Relaxed surfaces of LiYO2 (R-3m)

Miller indices refer to the conventional cell with roughly a = 3.5 Å, c = 17.4 Å. A slab's termination, or an adsorbate's site, needn't be the most stable one. Unless it was free, the lattice is the bulk crystal's, which may come from another functional.

A (0001) slab (3 Li, 6 O and 3 Y atoms), relaxed in r2SCAN with the first 4 atoms held:
12
Lattice="3.4739 0 0 -1.7369 3.0084 0 0 0 30.7815" pbc="T T F"
O 0 2.006 13.401
Y 0 0 14.504
O 1.737 1.003 15.607
Li 1.737 1.003 17.38
O 0 0 7.759
Y 1.737 1.003 8.651
O 0 2.006 9.855
Li 0 2.006 11.607
O 1.737 1.003 19.176
Y 0 2.006 20.253
O 0 0 21.379
Li 0 0 23.105

A (01-12) slab (6 Li, 12 O and 6 Y atoms), relaxed in r2SCAN:
24
Lattice="3.4739 0 0 0 6.0911 0 0 0 30.6709" pbc="T T F"
O 0 2.607 7.923
Li 0 4.345 8.074
Y 1.737 1.379 8.407
O 0 5.973 8.783
O 1.737 1.496 10.582
Y 0 0.081 11.077
Li 1.737 3.192 11.057
O 1.737 4.836 11.66
O 0 0.47 13.335
Li 0 2.16 13.867
Y 1.737 5.205 13.929
O 0 3.82 14.486
O 1.737 5.538 16.185
Y 0 4.153 16.742
Li 1.737 1.107 16.804
O 1.737 2.797 17.336
O 0 4.522 19.01
Li 0 0.075 19.614
Y 1.737 3.186 19.594
O 0 1.771 20.089
O 1.737 3.384 21.888
Y 0 1.887 22.264
Li 1.737 5.013 22.597
O 1.737 0.66 22.748
